Relaxed structures from a DFT study of an adlayer of SiH3 on Si-terminated CoSi2(111)

They can include metastable forms and reference structures, such as a clean host or a free molecule. Learned potentials proposed many of the starting structures, and made any amorphous part.

A slab (Co36H3Si73), relaxed in rev-vdW-DF2 with the first 54 atoms held:
112
Lattice="11.3475 0 0 -5.6737 9.8272 0 0 0 27.5" pbc="T T F"
Si 0 2.184 6
Si 3.783 2.184 6
Si 7.565 2.184 6
Si -1.891 5.46 6
Si 1.891 5.46 6
Si 5.674 5.46 6
Si -3.782 8.735 6
Si 0 8.735 6
Si 3.783 8.735 6
Co 1.891 1.092 6.772
Co 5.674 1.092 6.772
Co 9.456 1.092 6.772
Co 0 4.368 6.772
Co 3.783 4.368 6.772
Co 7.565 4.368 6.772
Co -1.891 7.643 6.772
Co 1.891 7.643 6.772
Co 5.674 7.643 6.772
Si 0 0 7.544
Si 3.783 0 7.544
Si 7.565 0 7.544
Si -1.891 3.276 7.544
Si 1.891 3.276 7.544
Si 5.674 3.276 7.544
Si -3.783 6.552 7.544
Si 0 6.552 7.544
Si 3.783 6.552 7.544
Si 1.891 1.092 9.088
Si 5.674 1.092 9.088
Si 9.456 1.092 9.088
Si 0 4.368 9.088
Si 3.783 4.368 9.088
Si 7.565 4.368 9.088
Si -1.891 7.643 9.088
Si 1.891 7.643 9.088
Si 5.674 7.643 9.088
Co 0 0 9.861
Co 3.783 0 9.861
Co 7.565 0 9.861
Co -1.891 3.276 9.861
Co 1.891 3.276 9.861
Co 5.674 3.276 9.861
Co -3.783 6.552 9.861
Co 0 6.552 9.861
Co 3.783 6.552 9.861
Si 0 2.184 10.633
Si 3.783 2.184 10.633
Si 7.565 2.184 10.633
Si -1.891 5.46 10.633
Si 1.891 5.46 10.633
Si 5.674 5.46 10.633
Si -3.782 8.735 10.633
Si 0 8.735 10.633
Si 3.783 8.735 10.633
Si -1.858 3.272 12.194
Si 1.922 3.253 12.188
Si 5.709 3.254 12.188
Si -3.749 6.535 12.193
Si 0.03 6.533 12.193
Si 3.815 6.532 12.191
Si -5.636 9.803 12.197
Si -1.861 9.802 12.187
Si 1.915 9.802 12.197
Co 0.026 2.168 12.932
Co 3.814 2.161 12.929
Co 7.601 2.168 12.93
Co 1.921 5.438 12.929
Co 5.705 5.439 12.93
Co -1.862 5.459 12.95
Co 3.812 8.714 12.939
Co -3.744 8.71 12.957
Co 0.017 8.708 12.955
Si 1.918 1.077 13.699
Si 5.699 1.076 13.698
Si 9.482 1.076 13.71
Si 0.023 4.356 13.714
Si 3.807 4.354 13.698
Si 7.591 4.354 13.714
Si 1.913 7.625 13.71
Si 5.701 7.625 13.712
Si -1.867 7.633 13.774
Si 0.023 2.169 15.245
Si 3.806 2.206 15.231
Si 7.591 2.168 15.243
Si 1.924 5.438 15.236
Si 5.688 5.436 15.238
Si -1.869 5.458 15.264
Si -3.751 8.722 15.277
Si 0.013 8.721 15.275
Si 3.806 8.715 15.257
Co 1.919 1.088 15.992
Co 5.692 1.088 15.99
Co 9.479 1.077 16.014
Co 0.017 4.352 16.019
Co 3.804 4.364 16.008
Co 7.592 4.35 16.021
Co 1.906 7.627 16.013
Co 5.7 7.627 16.015
Co -1.872 7.633 16.185
Si 3.804 0.072 16.705
Si -1.874 3.256 16.695
Si 1.91 3.271 16.689
Si 5.689 3.268 16.688
Si 0.058 6.503 16.672
Si 3.798 6.545 16.703
Si 7.54 6.501 16.672
Si -5.655 9.82 16.685
Si 1.905 9.821 16.68
Si -1.885 8.061 18.398
H -1.847 9.717 18.44
H -3.111 7.946 19.25
H -0.688 7.878 19.28

A slab (Co36H3Si73), relaxed in rev-vdW-DF2 with the first 54 atoms held:
112
Lattice="11.3475 0 0 -5.6737 9.8272 0 0 0 27.5" pbc="T T F"
Si 0 2.184 6
Si 3.783 2.184 6
Si 7.565 2.184 6
Si -1.891 5.46 6
Si 1.891 5.46 6
Si 5.674 5.46 6
Si -3.782 8.735 6
Si 0 8.735 6
Si 3.783 8.735 6
Co 1.891 1.092 6.772
Co 5.674 1.092 6.772
Co 9.456 1.092 6.772
Co 0 4.368 6.772
Co 3.783 4.368 6.772
Co 7.565 4.368 6.772
Co -1.891 7.643 6.772
Co 1.891 7.643 6.772
Co 5.674 7.643 6.772
Si 0 0 7.544
Si 3.783 0 7.544
Si 7.565 0 7.544
Si -1.891 3.276 7.544
Si 1.891 3.276 7.544
Si 5.674 3.276 7.544
Si -3.783 6.552 7.544
Si 0 6.552 7.544
Si 3.783 6.552 7.544
Si 1.891 1.092 9.088
Si 5.674 1.092 9.088
Si 9.456 1.092 9.088
Si 0 4.368 9.088
Si 3.783 4.368 9.088
Si 7.565 4.368 9.088
Si -1.891 7.643 9.088
Si 1.891 7.643 9.088
Si 5.674 7.643 9.088
Co 0 0 9.861
Co 3.783 0 9.861
Co 7.565 0 9.861
Co -1.891 3.276 9.861
Co 1.891 3.276 9.861
Co 5.674 3.276 9.861
Co -3.783 6.552 9.861
Co 0 6.552 9.861
Co 3.783 6.552 9.861
Si 0 2.184 10.633
Si 3.783 2.184 10.633
Si 7.565 2.184 10.633
Si -1.891 5.46 10.633
Si 1.891 5.46 10.633
Si 5.674 5.46 10.633
Si -3.782 8.735 10.633
Si 0 8.735 10.633
Si 3.783 8.735 10.633
Si -1.857 3.256 12.189
Si 1.926 3.263 12.196
Si 5.708 3.256 12.189
Si -3.748 6.532 12.189
Si 0.035 6.534 12.193
Si 3.815 6.532 12.193
Si -5.646 9.804 12.196
Si -1.851 9.804 12.196
Si 1.924 9.806 12.193
Co 0.031 2.166 12.934
Co 3.815 2.166 12.935
Co 7.597 2.166 12.931
Co -1.86 5.441 12.931
Co 5.705 5.442 12.93
Co 1.922 5.452 12.945
Co -3.751 8.716 12.935
Co 0.039 8.713 12.947
Co 3.804 8.712 12.945
Si 1.917 1.077 13.711
Si 5.702 1.077 13.714
Si 9.481 1.076 13.713
Si 0.026 4.354 13.713
Si 3.809 4.355 13.713
Si 7.591 4.353 13.704
Si -1.864 7.627 13.714
Si 5.698 7.627 13.713
Si 1.918 7.628 13.759
Si 7.591 2.183 15.24
Si -1.877 5.437 15.24
Si 5.712 5.437 15.239
Si 0.024 2.17 15.251
Si 3.812 2.169 15.252
Si 1.917 5.456 15.262
Si -3.755 8.717 15.252
Si 0.035 8.715 15.264
Si 3.798 8.715 15.262
Co 1.916 1.078 16.013
Co 5.7 1.075 16.018
Co 9.479 1.075 16.017
Co 0.027 4.356 16.017
Co 3.805 4.356 16.016
Co 7.589 4.354 16.009
Co -1.863 7.629 16.018
Co 5.695 7.63 16.016
Co 1.916 7.629 16.147
Si 7.586 0.032 16.679
Si -1.873 3.265 16.703
Si 1.911 3.259 16.69
Si 5.695 3.267 16.703
Si -3.764 6.537 16.703
Si -0.018 6.517 16.679
Si 3.842 6.517 16.678
Si -5.649 9.819 16.69
Si -1.878 9.819 16.696
Si 1.911 7.632 18.529
H 1.909 6.244 19.112
H 0.71 8.328 19.111
H 3.114 8.324 19.112

A slab (Co36H3Si73), relaxed in rev-vdW-DF2 with the first 54 atoms held:
112
Lattice="11.3475 0 0 -5.6737 9.8272 0 0 0 27.5" pbc="T T F"
Si 0 2.184 6
Si 3.783 2.184 6
Si 7.565 2.184 6
Si -1.891 5.46 6
Si 1.891 5.46 6
Si 5.674 5.46 6
Si -3.782 8.735 6
Si 0 8.735 6
Si 3.783 8.735 6
Co 1.891 1.092 6.772
Co 5.674 1.092 6.772
Co 9.456 1.092 6.772
Co 0 4.368 6.772
Co 3.783 4.368 6.772
Co 7.565 4.368 6.772
Co -1.891 7.643 6.772
Co 1.891 7.643 6.772
Co 5.674 7.643 6.772
Si 0 0 7.544
Si 3.783 0 7.544
Si 7.565 0 7.544
Si -1.891 3.276 7.544
Si 1.891 3.276 7.544
Si 5.674 3.276 7.544
Si -3.783 6.552 7.544
Si 0 6.552 7.544
Si 3.783 6.552 7.544
Si 1.891 1.092 9.088
Si 5.674 1.092 9.088
Si 9.456 1.092 9.088
Si 0 4.368 9.088
Si 3.783 4.368 9.088
Si 7.565 4.368 9.088
Si -1.891 7.643 9.088
Si 1.891 7.643 9.088
Si 5.674 7.643 9.088
Co 0 0 9.861
Co 3.783 0 9.861
Co 7.565 0 9.861
Co -1.891 3.276 9.861
Co 1.891 3.276 9.861
Co 5.674 3.276 9.861
Co -3.783 6.552 9.861
Co 0 6.552 9.861
Co 3.783 6.552 9.861
Si 0 2.184 10.633
Si 3.783 2.184 10.633
Si 7.565 2.184 10.633
Si -1.891 5.46 10.633
Si 1.891 5.46 10.633
Si 5.674 5.46 10.633
Si -3.782 8.735 10.633
Si 0 8.735 10.633
Si 3.783 8.735 10.633
Si -1.86 3.255 12.193
Si 1.918 3.253 12.196
Si 5.712 3.254 12.196
Si -3.75 6.533 12.189
Si 0.033 6.533 12.189
Si 3.815 6.54 12.196
Si -5.642 9.809 12.193
Si -1.859 9.808 12.189
Si 1.925 9.81 12.193
Co 0.02 2.162 12.946
Co 3.813 2.165 12.935
Co 7.602 2.162 12.947
Co -1.861 5.442 12.931
Co 1.921 5.443 12.934
Co 5.705 5.443 12.935
Co -3.753 8.718 12.93
Co 0.03 8.718 12.931
Co 3.812 8.729 12.946
Si 1.914 1.077 13.713
Si 5.699 1.076 13.714
Si 0.023 4.353 13.713
Si 3.807 4.354 13.711
Si 7.591 4.353 13.714
Si -1.867 7.629 13.704
Si 1.916 7.631 13.713
Si 5.698 7.631 13.713
Si 9.481 1.078 13.759
Si -1.867 5.46 15.24
Si -3.747 8.714 15.239
Si 0.012 8.714 15.24
Si 0.013 2.164 15.263
Si 3.807 2.167 15.252
Si 7.598 2.165 15.264
Si 1.913 5.447 15.251
Si 5.701 5.446 15.252
Si 3.806 8.733 15.263
Co 1.91 1.08 16.016
Co 5.7 1.079 16.018
Co 0.021 4.352 16.017
Co 3.805 4.355 16.013
Co 7.589 4.352 16.018
Co -1.869 7.631 16.009
Co 1.915 7.633 16.016
Co 5.694 7.633 16.016
Co 9.478 1.079 16.147
Si -1.873 3.309 16.679
Si 1.913 3.268 16.691
Si 5.685 3.269 16.697
Si -3.764 6.544 16.703
Si 0.015 6.543 16.703
Si 3.8 6.536 16.691
Si -5.617 9.795 16.679
Si -1.875 9.814 16.703
Si 1.871 9.794 16.679
Si 9.469 1.082 18.529
H -0.676 1.776 19.112
H 8.266 1.776 19.107
H 3.795 9.521 19.111

A slab (Co36H3Si73), relaxed in rev-vdW-DF2 with the first 54 atoms held:
112
Lattice="11.3475 0 0 -5.6737 9.8272 0 0 0 27.5" pbc="T T F"
Si 0 2.184 6
Si 3.783 2.184 6
Si 7.565 2.184 6
Si -1.891 5.46 6
Si 1.891 5.46 6
Si 5.674 5.46 6
Si -3.782 8.735 6
Si 0 8.735 6
Si 3.783 8.735 6
Co 1.891 1.092 6.772
Co 5.674 1.092 6.772
Co 9.456 1.092 6.772
Co 0 4.368 6.772
Co 3.783 4.368 6.772
Co 7.565 4.368 6.772
Co -1.891 7.643 6.772
Co 1.891 7.643 6.772
Co 5.674 7.643 6.772
Si 0 0 7.544
Si 3.783 0 7.544
Si 7.565 0 7.544
Si -1.891 3.276 7.544
Si 1.891 3.276 7.544
Si 5.674 3.276 7.544
Si -3.783 6.552 7.544
Si 0 6.552 7.544
Si 3.783 6.552 7.544
Si 1.891 1.092 9.088
Si 5.674 1.092 9.088
Si 9.456 1.092 9.088
Si 0 4.368 9.088
Si 3.783 4.368 9.088
Si 7.565 4.368 9.088
Si -1.891 7.643 9.088
Si 1.891 7.643 9.088
Si 5.674 7.643 9.088
Co 0 0 9.861
Co 3.783 0 9.861
Co 7.565 0 9.861
Co -1.891 3.276 9.861
Co 1.891 3.276 9.861
Co 5.674 3.276 9.861
Co -3.783 6.552 9.861
Co 0 6.552 9.861
Co 3.783 6.552 9.861
Si 0 2.184 10.633
Si 3.783 2.184 10.633
Si 7.565 2.184 10.633
Si -1.891 5.46 10.633
Si 1.891 5.46 10.633
Si 5.674 5.46 10.633
Si -3.782 8.735 10.633
Si 0 8.735 10.633
Si 3.783 8.735 10.633
Si -1.867 3.284 12.197
Si 1.911 3.263 12.184
Si 5.7 3.261 12.183
Si -3.753 6.537 12.189
Si 0.016 6.543 12.177
Si 3.803 6.541 12.184
Si -5.63 9.802 12.192
Si -1.864 9.809 12.189
Si 1.896 9.802 12.197
Co 0.023 2.162 12.923
Co 3.804 2.174 12.926
Co 7.588 2.171 12.932
Co 5.693 5.446 12.926
Co 1.905 5.451 12.934
Co 3.813 8.726 12.923
Co -1.87 5.475 12.986
Co -3.738 8.71 12.957
Co -0.002 8.709 12.986
Si 1.912 1.08 13.705
Si 5.689 1.082 13.707
Si 9.475 1.081 13.699
Si 0.02 4.351 13.688
Si 3.8 4.357 13.69
Si 7.581 4.359 13.707
Si 1.915 7.634 13.688
Si 5.694 7.631 13.705
Si -1.878 7.636 13.816
Si 0.014 2.172 15.23
Si 3.799 2.195 15.221
Si 7.58 2.175 15.244
Si 1.942 5.43 15.231
Si 5.672 5.439 15.22
Si 3.799 8.729 15.229
Si -1.861 5.493 15.313
Si -3.769 8.727 15.262
Si -0.015 8.692 15.313
Co 1.895 1.081 16.013
Co 5.693 1.081 16.008
Co 9.471 1.083 16.007
Co 0.027 4.349 15.974
Co 3.805 4.354 16.007
Co 7.584 4.356 16.008
Co 1.92 7.629 15.974
Co 5.684 7.645 16.012
Co -1.95 7.677 16.314
Si 11.338 0.005 16.682
Si 3.792 0.13 16.671
Si -1.876 3.261 16.663
Si 1.907 3.264 16.67
Si 5.691 3.266 16.684
Si 0.124 6.48 16.727
Si 3.8 6.543 16.67
Si 7.456 6.478 16.671
Si 1.911 9.821 16.662
H -2.481 7.98 17.771
Si -1.117 7.199 18.5
H -1.833 6.188 19.33
H -0.598 8.33 19.324

A slab (Co36H3Si73), relaxed in rev-vdW-DF2 with the first 54 atoms held:
112
Lattice="11.3475 0 0 -5.6737 9.8272 0 0 0 27.5" pbc="T T F"
Si 0 2.184 6
Si 3.783 2.184 6
Si 7.565 2.184 6
Si -1.891 5.46 6
Si 1.891 5.46 6
Si 5.674 5.46 6
Si -3.782 8.735 6
Si 0 8.735 6
Si 3.783 8.735 6
Co 1.891 1.092 6.772
Co 5.674 1.092 6.772
Co 9.456 1.092 6.772
Co 0 4.368 6.772
Co 3.783 4.368 6.772
Co 7.565 4.368 6.772
Co -1.891 7.643 6.772
Co 1.891 7.643 6.772
Co 5.674 7.643 6.772
Si 0 0 7.544
Si 3.783 0 7.544
Si 7.565 0 7.544
Si -1.891 3.276 7.544
Si 1.891 3.276 7.544
Si 5.674 3.276 7.544
Si -3.783 6.552 7.544
Si 0 6.552 7.544
Si 3.783 6.552 7.544
Si 1.891 1.092 9.088
Si 5.674 1.092 9.088
Si 9.456 1.092 9.088
Si 0 4.368 9.088
Si 3.783 4.368 9.088
Si 7.565 4.368 9.088
Si -1.891 7.643 9.088
Si 1.891 7.643 9.088
Si 5.674 7.643 9.088
Co 0 0 9.861
Co 3.783 0 9.861
Co 7.565 0 9.861
Co -1.891 3.276 9.861
Co 1.891 3.276 9.861
Co 5.674 3.276 9.861
Co -3.783 6.552 9.861
Co 0 6.552 9.861
Co 3.783 6.552 9.861
Si 0 2.184 10.633
Si 3.783 2.184 10.633
Si 7.565 2.184 10.633
Si -1.891 5.46 10.633
Si 1.891 5.46 10.633
Si 5.674 5.46 10.633
Si -3.782 8.735 10.633
Si 0 8.735 10.633
Si 3.783 8.735 10.633
Si -1.859 3.257 12.188
Si 1.926 3.258 12.193
Si 5.705 3.258 12.193
Si -3.752 6.533 12.193
Si 0.032 6.534 12.194
Si 3.814 6.533 12.19
Si -5.641 9.805 12.193
Si -1.861 9.809 12.178
Si 1.922 9.807 12.194
Co 0.025 2.169 12.927
Co 7.599 2.17 12.929
Co -1.863 5.436 12.929
Co 1.922 5.444 12.945
Co 5.7 5.444 12.944
Co 3.811 8.716 12.945
Co 3.813 2.168 12.951
Co -3.754 8.716 12.951
Co 0.028 8.719 12.951
Si 1.91 1.081 13.692
Si 5.703 1.081 13.694
Si 9.481 1.078 13.707
Si 0.024 4.353 13.707
Si 3.806 4.355 13.715
Si 7.588 4.354 13.709
Si -1.868 7.623 13.694
Si 1.916 7.629 13.713
Si 5.696 7.629 13.715
Si 0.012 2.176 15.24
Si 7.599 2.176 15.24
Si -1.868 5.432 15.24
Si 3.806 2.166 15.274
Si 1.913 5.444 15.262
Si 5.699 5.444 15.261
Si -3.756 8.723 15.274
Si 0.019 8.723 15.275
Si 3.806 8.723 15.262
Co 1.893 1.09 15.975
Co 5.715 1.091 15.979
Co 9.478 1.085 16.011
Co 0.016 4.351 16.011
Co 3.804 4.353 16.023
Co 7.591 4.352 16.013
Co -1.871 7.607 15.979
Co 1.911 7.631 16.02
Co 5.696 7.631 16.023
Si -1.875 3.266 16.701
Si 1.898 3.267 16.675
Si 5.7 3.267 16.675
Si -3.763 6.532 16.675
Si 0.012 6.532 16.674
Si 3.797 6.542 16.688
Si -5.663 9.825 16.675
Si -1.874 9.817 16.674
Si 1.913 9.825 16.675
Si -1.867 9.806 19.023
H 3.807 1.39 19.517
H -3.091 9.098 19.51
H -0.643 9.097 19.506

A slab (Co36H6Si74), relaxed in rev-vdW-DF2 with the first 54 atoms held:
116
Lattice="11.3475 0 0 -5.6737 9.8272 0 0 0 27.5" pbc="T T F"
Si 0 2.184 6
Si 3.783 2.184 6
Si 7.565 2.184 6
Si -1.891 5.46 6
Si 1.891 5.46 6
Si 5.674 5.46 6
Si -3.782 8.735 6
Si 0 8.735 6
Si 3.783 8.735 6
Co 1.891 1.092 6.772
Co 5.674 1.092 6.772
Co 9.456 1.092 6.772
Co 0 4.368 6.772
Co 3.783 4.368 6.772
Co 7.565 4.368 6.772
Co -1.891 7.643 6.772
Co 1.891 7.643 6.772
Co 5.674 7.643 6.772
Si 0 0 7.544
Si 3.783 0 7.544
Si 7.565 0 7.544
Si -1.891 3.276 7.544
Si 1.891 3.276 7.544
Si 5.674 3.276 7.544
Si -3.783 6.552 7.544
Si 0 6.552 7.544
Si 3.783 6.552 7.544
Si 1.891 1.092 9.088
Si 5.674 1.092 9.088
Si 9.456 1.092 9.088
Si 0 4.368 9.088
Si 3.783 4.368 9.088
Si 7.565 4.368 9.088
Si -1.891 7.643 9.088
Si 1.891 7.643 9.088
Si 5.674 7.643 9.088
Co 0 0 9.861
Co 3.783 0 9.861
Co 7.565 0 9.861
Co -1.891 3.276 9.861
Co 1.891 3.276 9.861
Co 5.674 3.276 9.861
Co -3.783 6.552 9.861
Co 0 6.552 9.861
Co 3.783 6.552 9.861
Si 0 2.184 10.633
Si 3.783 2.184 10.633
Si 7.565 2.184 10.633
Si -1.891 5.46 10.633
Si 1.891 5.46 10.633
Si 5.674 5.46 10.633
Si -3.782 8.735 10.633
Si 0 8.735 10.633
Si 3.783 8.735 10.633
Si -1.868 3.257 12.183
Si 1.907 3.263 12.197
Si 5.703 3.256 12.192
Si -3.76 6.534 12.183
Si 0.029 6.535 12.187
Si 3.81 6.551 12.192
Si -5.656 9.81 12.194
Si -1.86 9.81 12.193
Si 1.917 9.813 12.191
Co 3.804 2.17 12.935
Co 7.597 2.164 12.947
Co -1.868 5.443 12.924
Co 5.695 5.447 12.927
Co 1.921 5.459 12.938
Co -3.758 8.719 12.927
Co 0.03 8.714 12.939
Co 0.009 2.162 12.953
Co 3.796 8.733 12.959
Si 1.905 1.078 13.71
Si 5.695 1.078 13.706
Si 0.019 4.358 13.697
Si 3.802 4.358 13.71
Si 7.587 4.357 13.693
Si -1.874 7.633 13.7
Si 5.692 7.634 13.711
Si 9.472 1.085 13.765
Si 1.911 7.634 13.754
Si 3.797 2.174 15.25
Si 5.704 5.443 15.232
Si -1.889 5.48 15.216
Si -3.758 8.719 15.234
Si 0.008 8.712 15.243
Si -0.003 2.177 15.274
Si 7.584 2.195 15.255
Si 1.91 5.464 15.25
Si 3.793 8.731 15.268
Co 1.895 1.084 16.014
Co 5.689 1.079 16.008
Co 0.015 4.375 15.989
Co 3.795 4.362 16.016
Co 7.589 4.366 15.995
Co -1.875 7.645 16.016
Co 5.682 7.634 16.017
Co 1.908 7.637 16.15
Co 9.456 1.081 16.18
Si 7.53 0.003 16.626
Si 3.782 0.005 16.7
Si 1.898 3.271 16.674
Si 5.686 3.275 16.691
Si -1.865 3.354 16.718
Si -3.774 6.549 16.7
Si -0.03 6.524 16.674
Si 3.835 6.516 16.672
Si -5.622 9.789 16.669
Si 9.376 1.498 18.398
H -1.816 3.155 18.436
Si 1.908 7.698 18.513
H 0.679 8.32 19.119
H 3.067 8.501 19.067
H 8.109 1.496 19.196
H 2.043 6.341 19.151
H 10.526 1.236 19.32

A slab (Co36H6Si74), relaxed in rev-vdW-DF2 with the first 54 atoms held:
116
Lattice="11.3475 0 0 -5.6737 9.8272 0 0 0 27.5" pbc="T T F"
Si 0 2.184 6
Si 3.783 2.184 6
Si 7.565 2.184 6
Si -1.891 5.46 6
Si 1.891 5.46 6
Si 5.674 5.46 6
Si -3.782 8.735 6
Si 0 8.735 6
Si 3.783 8.735 6
Co 1.891 1.092 6.772
Co 5.674 1.092 6.772
Co 9.456 1.092 6.772
Co 0 4.368 6.772
Co 3.783 4.368 6.772
Co 7.565 4.368 6.772
Co -1.891 7.643 6.772
Co 1.891 7.643 6.772
Co 5.674 7.643 6.772
Si 0 0 7.544
Si 3.783 0 7.544
Si 7.565 0 7.544
Si -1.891 3.276 7.544
Si 1.891 3.276 7.544
Si 5.674 3.276 7.544
Si -3.783 6.552 7.544
Si 0 6.552 7.544
Si 3.783 6.552 7.544
Si 1.891 1.092 9.088
Si 5.674 1.092 9.088
Si 9.456 1.092 9.088
Si 0 4.368 9.088
Si 3.783 4.368 9.088
Si 7.565 4.368 9.088
Si -1.891 7.643 9.088
Si 1.891 7.643 9.088
Si 5.674 7.643 9.088
Co 0 0 9.861
Co 3.783 0 9.861
Co 7.565 0 9.861
Co -1.891 3.276 9.861
Co 1.891 3.276 9.861
Co 5.674 3.276 9.861
Co -3.783 6.552 9.861
Co 0 6.552 9.861
Co 3.783 6.552 9.861
Si 0 2.184 10.633
Si 3.783 2.184 10.633
Si 7.565 2.184 10.633
Si -1.891 5.46 10.633
Si 1.891 5.46 10.633
Si 5.674 5.46 10.633
Si -3.782 8.735 10.633
Si 0 8.735 10.633
Si 3.783 8.735 10.633
Si -1.864 3.258 12.188
Si 1.914 3.257 12.194
Si 5.708 3.256 12.194
Si -3.761 6.531 12.191
Si 0.035 6.531 12.191
Si 3.81 6.542 12.194
Si -5.646 9.811 12.187
Si -1.862 9.819 12.191
Si 1.92 9.812 12.188
Co 0.016 2.163 12.941
Co 3.809 2.179 12.944
Co 7.6 2.164 12.942
Co -1.864 5.444 12.929
Co 1.926 5.44 12.945
Co 5.691 5.439 12.944
Co -3.756 8.72 12.929
Co 0.027 8.719 12.929
Co 3.809 8.732 12.941
Si 1.911 1.08 13.71
Si 5.696 1.08 13.711
Si 9.477 1.08 13.746
Si 0.021 4.353 13.711
Si 7.587 4.354 13.711
Si -1.87 7.631 13.703
Si 1.915 7.632 13.711
Si 5.694 7.632 13.71
Si 3.804 4.355 13.756
Si -0.004 2.16 15.247
Si 7.606 2.16 15.247
Si -1.872 5.461 15.235
Si -3.752 8.718 15.234
Si 0.008 8.717 15.235
Si 3.801 8.75 15.247
Si 3.801 2.18 15.258
Si 1.916 5.445 15.257
Si 5.686 5.445 15.258
Co 1.907 1.085 16.015
Co 5.692 1.084 16.016
Co 0.019 4.355 16.016
Co 7.58 4.356 16.017
Co -1.874 7.633 16.013
Co 1.912 7.633 16.016
Co 5.687 7.633 16.015
Co 9.473 1.082 16.145
Co 3.8 4.358 16.148
Si 1.868 3.247 16.665
Si 5.723 3.247 16.667
Si -1.878 3.314 16.678
Si -3.765 6.548 16.696
Si 0.007 6.547 16.697
Si 3.796 6.586 16.665
Si -5.619 9.796 16.677
Si -1.88 9.814 16.696
Si 1.864 9.796 16.678
Si 9.467 1.086 18.527
Si 3.795 4.359 18.529
H -0.682 1.787 19.109
H 8.26 1.775 19.105
H 3.797 2.971 19.111
H 2.591 5.052 19.108
H 4.996 5.055 19.112
H 3.8 9.525 19.109

A slab (Co36H6Si74), relaxed in rev-vdW-DF2 with the first 54 atoms held:
116
Lattice="11.3475 0 0 -5.6737 9.8272 0 0 0 27.5" pbc="T T F"
Si 0 2.184 6
Si 3.783 2.184 6
Si 7.565 2.184 6
Si -1.891 5.46 6
Si 1.891 5.46 6
Si 5.674 5.46 6
Si -3.782 8.735 6
Si 0 8.735 6
Si 3.783 8.735 6
Co 1.891 1.092 6.772
Co 5.674 1.092 6.772
Co 9.456 1.092 6.772
Co 0 4.368 6.772
Co 3.783 4.368 6.772
Co 7.565 4.368 6.772
Co -1.891 7.643 6.772
Co 1.891 7.643 6.772
Co 5.674 7.643 6.772
Si 0 0 7.544
Si 3.783 0 7.544
Si 7.565 0 7.544
Si -1.891 3.276 7.544
Si 1.891 3.276 7.544
Si 5.674 3.276 7.544
Si -3.783 6.552 7.544
Si 0 6.552 7.544
Si 3.783 6.552 7.544
Si 1.891 1.092 9.088
Si 5.674 1.092 9.088
Si 9.456 1.092 9.088
Si 0 4.368 9.088
Si 3.783 4.368 9.088
Si 7.565 4.368 9.088
Si -1.891 7.643 9.088
Si 1.891 7.643 9.088
Si 5.674 7.643 9.088
Co 0 0 9.861
Co 3.783 0 9.861
Co 7.565 0 9.861
Co -1.891 3.276 9.861
Co 1.891 3.276 9.861
Co 5.674 3.276 9.861
Co -3.783 6.552 9.861
Co 0 6.552 9.861
Co 3.783 6.552 9.861
Si 0 2.184 10.633
Si 3.783 2.184 10.633
Si 7.565 2.184 10.633
Si -1.891 5.46 10.633
Si 1.891 5.46 10.633
Si 5.674 5.46 10.633
Si -3.782 8.735 10.633
Si 0 8.735 10.633
Si 3.783 8.735 10.633
Si -1.854 3.254 12.19
Si 1.916 3.265 12.193
Si 5.691 3.255 12.192
Si -3.757 6.547 12.192
Si 0.023 6.535 12.187
Si 3.809 6.536 12.188
Si -5.652 9.81 12.193
Si -1.862 9.81 12.191
Si 1.917 9.815 12.187
Co 7.594 2.174 12.926
Co -1.868 5.439 12.926
Co 5.699 5.445 12.93
Co 1.914 5.456 12.938
Co 0.032 8.717 12.935
Co 3.797 8.717 12.938
Co 0.036 2.163 12.951
Co 3.792 2.163 12.952
Co -3.76 8.736 12.952
Si 5.693 1.079 13.698
Si 9.475 1.078 13.713
Si 0.021 4.358 13.713
Si 3.799 4.357 13.711
Si 7.583 4.357 13.705
Si -1.87 7.633 13.699
Si 1.912 7.631 13.742
Si 5.691 7.634 13.71
Si 1.913 1.079 13.77
Si 7.578 2.19 15.23
Si -1.89 5.446 15.23
Si 5.699 5.444 15.236
Si 1.905 5.476 15.244
Si 0.055 8.703 15.238
Si 3.775 8.715 15.244
Si 0.02 2.172 15.261
Si 3.793 2.166 15.271
Si -3.762 8.734 15.27
Co 5.691 1.074 15.991
Co 9.466 1.085 16.02
Co 0.011 4.362 16.021
Co 3.789 4.359 16.014
Co 7.577 4.361 16.018
Co -1.868 7.638 15.992
Co 5.684 7.641 16.013
Co 1.912 7.631 16.145
Co 1.901 1.085 16.184
Si 7.571 0.039 16.672
Si -1.89 3.275 16.702
Si 1.892 3.324 16.663
Si 5.683 3.266 16.69
Si -3.77 6.548 16.69
Si -0.031 6.527 16.672
Si 3.838 6.519 16.681
Si -1.812 9.783 16.717
Si 5.631 9.802 16.663
Si 2.253 0.873 18.409
H 3.682 0.063 18.468
Si 1.896 7.641 18.518
H 1.889 6.257 19.115
H 0.691 8.336 19.098
H 3.09 8.338 19.115
H 2.696 2.013 19.275
H -4.173 9.726 19.263
